Relaxed structures from a DFT study of gaseous ZnEt2(PMe3); name: diethyl(trimethylphosphine)zinc

They can include metastable forms and fragments. An ion may have rearranged or come apart. Learned potentials proposed many of the starting structures.

The neutral form of ZnEt2(PMe3) (7 C, 19 H, 1 P and 1 Zn atoms, singlet), relaxed in ωB97X-D3(BJ):
28
pbc="F F F"
Zn -0.916 1.283 0.16
C -2.292 -0.377 2.189
C -1.548 0.959 2.023
H -2.609 -0.574 3.23
H -3.204 -0.415 1.568
H -1.675 -1.241 1.883
H -2.209 1.781 2.351
H -0.686 0.986 2.716
C -0.016 1.675 -2.67
C -1.03 2.153 -1.623
H -0.142 2.161 -3.656
H -0.091 0.586 -2.845
H 1.021 1.872 -2.35
H -2.056 2.006 -2.01
H -0.936 3.247 -1.492
C 2.466 -0.422 -0.91
P 0.902 -0.567 0.02
C 1.488 -1.07 1.672
C 0.209 -2.12 -0.644
H 2.244 -0.267 -1.975
H 3.029 0.452 -0.551
H 3.088 -1.323 -0.795
H 0.623 -1.288 2.314
H 2.141 -1.955 1.624
H 2.042 -0.236 2.128
H 0.935 -2.947 -0.593
H -0.69 -2.394 -0.073
H -0.087 -1.965 -1.692

The cation of ZnEt2(PMe3) (7 C, 19 H, 1 P and 1 Zn atoms, charge +1, doublet), relaxed in ωB97X-D3(BJ):
28
pbc="F F F"
Zn -0.516 0.68 -0.164
C -1.44 -2.054 -1.076
C -1.409 -1.47 0.298
H -1.929 -3.049 -1.036
H -2.031 -1.444 -1.777
H -0.435 -2.221 -1.495
H -0.695 -1.874 1.028
H -2.34 -1.073 0.721
C -3.415 1.238 -0.528
C -2.006 1.737 -0.861
H -3.594 1.195 0.558
H -4.184 1.903 -0.953
H -3.607 0.232 -0.936
H -1.862 1.798 -1.954
H -1.86 2.764 -0.482
C 1.882 0.056 2.249
P 1.711 0.26 0.46
C 2.379 -1.248 -0.283
C 2.838 1.594 -0.006
H 2.932 -0.146 2.509
H 1.26 -0.782 2.596
H 1.556 0.972 2.763
H 3.419 -1.402 0.043
H 1.779 -2.117 0.022
H 2.357 -1.168 -1.38
H 2.518 2.534 0.466
H 3.863 1.358 0.318
H 2.827 1.728 -1.098

The anion of ZnEt2(PMe3) (7 C, 19 H, 1 P and 1 Zn atoms, charge -1, doublet), relaxed in ωB97X-D3(BJ):
28
pbc="F F F"
Zn 0.067 -1.875 -0.121
C 2.194 -1.58 2.082
C 1.864 -1.268 0.618
H 3.209 -1.252 2.389
H 1.478 -1.098 2.771
H 2.124 -2.663 2.284
H 2.618 -1.747 -0.041
H 1.97 -0.18 0.432
C 0.17 -1.103 -3.019
C -0.816 -1.557 -1.93
H 0.98 -1.841 -3.162
H 0.666 -0.152 -2.753
H -0.297 -0.949 -4.014
H -1.632 -0.814 -1.826
H -1.315 -2.493 -2.24
C -2.627 1.394 0.528
P -1.165 2.472 0.81
C -0.149 2.002 -0.647
C -0.313 1.497 2.114
H -3.176 1.742 -0.361
H -3.305 1.458 1.393
H -2.341 0.34 0.38
H -0.619 2.389 -1.565
H 0.852 2.454 -0.56
H -0.038 0.912 -0.739
H -0.22 0.434 1.841
H -0.874 1.575 3.058
H 0.696 1.904 2.281

The neutral form of ZnEt(PMe3) (5 C, 14 H, 1 P and 1 Zn atoms, doublet), relaxed in ωB97X-D3(BJ):
21
pbc="F F F"
Zn -1.84 -1.179 -0.282
C -1.551 1.356 -1.823
C -2.141 -0.056 -1.934
H -1.978 1.916 -0.972
H -0.457 1.332 -1.67
H -1.726 1.972 -2.725
H -1.693 -0.586 -2.795
H -3.223 0.001 -2.146
C 0.268 0.936 1.64
P 0.449 -0.603 0.678
C 1.947 -0.281 -0.317
C 1.052 -1.788 1.923
H -0.559 0.822 2.356
H 1.19 1.183 2.189
H 0.018 1.761 0.957
H 2.798 0.018 0.315
H 2.216 -1.189 -0.876
H 1.738 0.517 -1.045
H 0.254 -1.975 2.656
H 1.287 -2.744 1.431
H 1.949 -1.415 2.441

The cation of ZnEt(PMe3) (5 C, 14 H, 1 P and 1 Zn atoms, charge +1, singlet), relaxed in ωB97X-D3(BJ):
21
pbc="F F F"
Zn -0.752 0.396 -0.702
C -3.102 -0.599 -2.147
C -2.241 0.653 -1.912
H -2.524 -1.425 -2.589
H -3.557 -0.971 -1.215
H -3.928 -0.377 -2.842
H -2.851 1.477 -1.504
H -1.825 1.026 -2.863
C 1.076 1.331 2.066
P 1.044 0.083 0.761
C 2.635 0.173 -0.09
C 0.979 -1.527 1.578
H 0.148 1.286 2.654
H 1.933 1.151 2.733
H 1.17 2.335 1.626
H 3.453 0.022 0.631
H 2.693 -0.604 -0.866
H 2.754 1.158 -0.564
H 0.049 -1.619 2.158
H 1.01 -2.332 0.829
H 1.837 -1.636 2.257

The anion of ZnEt(PMe3) (5 C, 14 H, 1 P and 1 Zn atoms, charge -1, singlet), relaxed in ωB97X-D3(BJ):
21
pbc="F F F"
Zn 1.332 0.504 1.95
C 3.439 1.306 -0.147
C 1.921 1.101 -0.091
H 3.838 1.646 -1.128
H 3.98 0.371 0.1
H 3.773 2.053 0.6
H 1.608 0.35 -0.846
H 1.398 2.046 -0.353
C -1.677 0.758 -0.675
P -2.292 -0.971 -0.591
C -0.693 -1.876 -0.644
C -2.65 -1.088 1.208
H -1.269 0.955 -1.679
H -0.884 0.952 0.063
H -2.515 1.452 -0.504
H -0.237 -1.759 -1.64
H 0.015 -1.501 0.113
H -0.872 -2.949 -0.474
H -2.901 -2.129 1.468
H -3.523 -0.46 1.451
H -1.792 -0.762 1.819
